Relaxed structures: Pm-3n Nb3Ge(100) on Cmce Bi2TeO6(010)

1 cell of Nb3Ge(100) on 1 of Bi2TeO6(010), with [001] along [100]; the film is strained by +4.7% and +4.5% in the plane and −2.8% along its normal. The learned potential PET-MAD placed the film on the substrate, for up to three pairs of terminations. DFT then relaxed up to 6 Å on each side of the interface, with the rest of the substrate held and the rest of the film rigid, and the same atoms of each slab alone.

The interface (12 Bi, 5 Ge, 15 Nb, 36 O and 6 Te atoms), relaxed in r2SCAN+rVV10:
74
Lattice="5.362 0 0 0 5.3732 0 0 0 51.2" pbc="T T F"
O 1.271 0.973 6.818
O 3.954 1.718 6.815
Bi 2.907 0.309 7.866
Bi 0.225 2.377 7.875
O 5.21 0.562 9.14
O 2.529 2.119 9.142
O 4.227 3.772 10.458
O 1.545 4.286 10.457
Te 5.325 0.004 10.949
Te 2.643 2.679 10.95
O 3.744 1.099 11.415
O 1.063 1.587 11.413
O 2.681 3.08 12.786
O 0 4.98 12.786
Bi 0 2.739 13.8
Bi 2.681 5.321 13.8
O 1.341 1.343 15.106
O 4.021 1.343 15.106
O 1.341 4.03 15.068
O 4.021 4.03 15.068
Bi 0 0.052 16.374
Bi 2.681 2.635 16.374
O 2.681 0.393 17.388
O 0 2.293 17.388
O 1.341 4.03 18.768
O 4.021 4.03 18.768
Te 2.681 0 19.21
Te 0 2.687 19.21
O 1.341 1.343 19.651
O 4.021 1.343 19.651
O 0 3.08 21.032
O 2.681 4.98 21.032
Bi 2.681 2.739 22.046
Bi 0 5.321 22.046
O 1.341 4.03 23.313
O 4.021 4.03 23.313
O 1.341 1.343 23.352
O 4.021 1.343 23.352
Bi 2.681 0.052 24.619
Bi 0 2.635 24.619
O 0 0.393 25.633
O 2.681 2.293 25.633
O 4.309 3.767 27.041
O 1.672 4.316 27.222
Te 2.722 2.66 27.48
Te 0.061 5.366 27.47
O 3.754 1.011 27.841
O 1.138 1.582 27.931
O 2.911 3.081 29.337
O 5.281 4.943 29.343
Bi 3.218 5.116 29.925
O 3.93 4.309 31.885
Bi 5.192 2.403 31.954
O 1.357 0.147 33.011
Nb 3.275 0.299 33.142
Nb 0.806 4.196 34.609
Nb 0.793 1.51 34.652
Ge 3.379 2.744 34.733
Nb 3.56 0.075 35.709
Ge 0.78 0.095 37.099
Nb 2.091 2.792 37.12
Nb 4.805 2.775 37.084
Nb 3.443 0.064 38.367
Nb 0.781 1.441 39.582
Ge 3.463 2.765 39.58
Nb 0.778 4.092 39.581
Nb 3.462 0.077 40.857
Ge 0.778 0.079 41.982
Nb 2.107 2.765 42.086
Nb 4.816 2.764 42.087
Nb 3.469 0.085 43.496
Nb 0.78 1.353 44.384
Nb 0.782 4.18 44.382
Ge 3.467 2.77 44.469

The slab of Cmce Bi2TeO6(010) alone (12 Bi, 36 O and 6 Te atoms), relaxed in r2SCAN+rVV10:
54
Lattice="5.362 0 0 0 5.3732 0 0 0 38.4" pbc="T T F"
O 1.271 0.973 6.806
O 3.954 1.718 6.803
Bi 2.907 0.309 7.854
Bi 0.225 2.377 7.863
O 5.21 0.562 9.128
O 2.529 2.119 9.13
O 4.227 3.772 10.446
O 1.545 4.286 10.445
Te 5.325 0.004 10.937
Te 2.643 2.679 10.938
O 3.744 1.099 11.403
O 1.063 1.587 11.4
O 2.681 3.08 12.774
O 0 4.98 12.774
Bi 0 2.739 13.788
Bi 2.681 5.321 13.788
O 1.341 1.343 15.094
O 4.021 1.343 15.094
O 1.341 4.03 15.056
O 4.021 4.03 15.056
Bi 0 0.052 16.362
Bi 2.681 2.635 16.362
O 2.681 0.393 17.376
O 0 2.293 17.376
O 1.341 4.03 18.756
O 4.021 4.03 18.756
Te 2.681 0 19.198
Te 0 2.687 19.198
O 1.341 1.343 19.639
O 4.021 1.343 19.639
O 0 3.08 21.019
O 2.681 4.98 21.019
Bi 2.681 2.739 22.034
Bi 0 5.321 22.034
O 1.341 1.343 23.34
O 4.021 1.343 23.34
O 1.341 4.03 23.301
O 4.021 4.03 23.301
Bi 2.681 0.052 24.607
Bi 0 2.635 24.607
O 0 0.393 25.621
O 2.681 2.293 25.621
O 4.273 3.801 26.988
O 1.592 4.255 26.988
Te 2.709 2.693 27.446
Te 0.028 5.364 27.445
O 3.825 1.099 27.927
O 1.144 1.585 27.927
O 2.819 3.25 29.24
O 0.14 4.806 29.239
Bi 5.095 2.99 30.52
Bi 2.414 5.071 30.514
O 1.37 3.668 31.551
O 4.05 4.397 31.55

The strained slab of Pm-3n Nb3Ge(100) alone (5 Ge and 15 Nb atoms), relaxed in r2SCAN+rVV10:
20
Lattice="5.362 0 0 0 5.3732 0 0 0 25.6" pbc="T T F"
Nb 3.444 0.035 7.315
Ge 3.474 2.723 8.384
Nb 0.795 1.361 8.549
Nb 0.795 4.09 8.543
Nb 3.474 0.034 9.647
Nb 2.104 2.725 10.906
Nb 4.85 2.724 10.909
Ge 0.795 0.037 10.984
Nb 3.475 0.039 12.226
Nb 0.798 1.401 13.424
Ge 3.479 2.725 13.422
Nb 0.795 4.052 13.422
Nb 3.478 0.037 14.699
Ge 0.795 0.039 15.823
Nb 2.123 2.726 15.928
Nb 4.833 2.724 15.929
Nb 3.485 0.045 17.338
Nb 0.796 1.314 18.226
Nb 0.798 4.14 18.223
Ge 3.483 2.731 18.311

The interface (12 Bi, 5 Ge, 15 Nb, 36 O and 6 Te atoms), relaxed in r2SCAN+rVV10:
74
Lattice="5.362 0 0 0 5.3732 0 0 0 51.2" pbc="T T F"
O 1.271 0.973 6.691
O 3.954 1.718 6.689
Bi 2.907 0.309 7.74
Bi 0.225 2.377 7.748
O 5.21 0.562 9.014
O 2.529 2.119 9.016
O 4.227 3.772 10.332
O 1.545 4.286 10.331
Te 5.325 0.004 10.822
Te 2.643 2.679 10.824
O 3.744 1.099 11.289
O 1.063 1.587 11.286
O 2.681 3.08 12.66
O 0 4.98 12.66
Bi 0 2.739 13.674
Bi 2.681 5.321 13.674
O 1.341 4.03 14.942
O 4.021 4.03 14.942
O 1.341 1.343 14.98
O 4.021 1.343 14.98
Bi 0 0.052 16.247
Bi 2.681 2.635 16.247
O 2.681 0.393 17.262
O 0 2.293 17.262
O 1.341 4.03 18.642
O 4.021 4.03 18.642
Te 2.681 0 19.084
Te 0 2.687 19.084
O 1.341 1.343 19.525
O 4.021 1.343 19.525
O 0 3.08 20.905
O 2.681 4.98 20.905
Bi 2.681 2.739 21.919
Bi 0 5.321 21.919
O 1.341 1.343 23.225
O 4.021 1.343 23.225
O 1.341 4.03 23.187
O 4.021 4.03 23.187
Bi 2.681 0.052 24.493
Bi 0 2.635 24.493
O 0 0.393 25.507
O 2.681 2.293 25.507
O 4.41 3.693 26.849
O 1.86 4.443 26.964
Te 2.751 2.784 27.334
Te 0.051 5.325 27.322
O 3.76 1.29 27.958
O 1.147 2.042 28.034
O 3.235 3.433 29.22
O 0.479 4.45 29.801
Bi 5.114 2.485 29.875
Bi 2.339 4.751 30.703
O 1.666 2.98 31.789
O 4.255 3.392 31.974
Nb 2.97 2.701 33.411
Nb 0.285 2.836 33.417
Ge 1.535 0.326 33.617
Nb 4.252 0.225 34.505
Nb 1.61 4.166 35.836
Nb 1.605 1.562 35.936
Ge 4.29 2.849 35.864
Nb 4.283 0.181 37.079
Ge 1.602 0.16 38.345
Nb 0.277 2.838 38.344
Nb 2.922 2.849 38.341
Nb 4.28 0.156 39.601
Ge 4.28 2.843 40.763
Nb 1.597 1.531 40.875
Nb 1.596 4.157 40.876
Nb 4.285 0.159 42.168
Nb 2.984 2.85 43.242
Nb 0.22 2.85 43.243
Ge 1.602 0.158 43.355
Nb 4.276 0.158 44.498

The strained slab of Pm-3n Nb3Ge(100) alone (5 Ge and 15 Nb atoms), relaxed in r2SCAN+rVV10:
20
Lattice="5.362 0 0 0 5.3732 0 0 0 25.6" pbc="T T F"
Ge 1.579 0.221 7.285
Nb 0.137 2.904 7.355
Nb 3.021 2.91 7.355
Nb 4.26 0.221 8.247
Nb 1.579 1.586 9.686
Nb 1.579 4.241 9.69
Ge 4.261 2.916 9.773
Nb 4.26 0.227 10.908
Ge 1.58 0.231 12.17
Nb 0.256 2.909 12.169
Nb 2.9 2.921 12.166
Nb 4.258 0.227 13.426
Ge 4.258 2.914 14.588
Nb 1.576 1.602 14.7
Nb 1.575 4.228 14.701
Nb 4.263 0.231 15.993
Nb 0.198 2.921 17.068
Nb 2.962 2.921 17.067
Ge 1.58 0.229 17.18
Nb 4.255 0.229 18.323
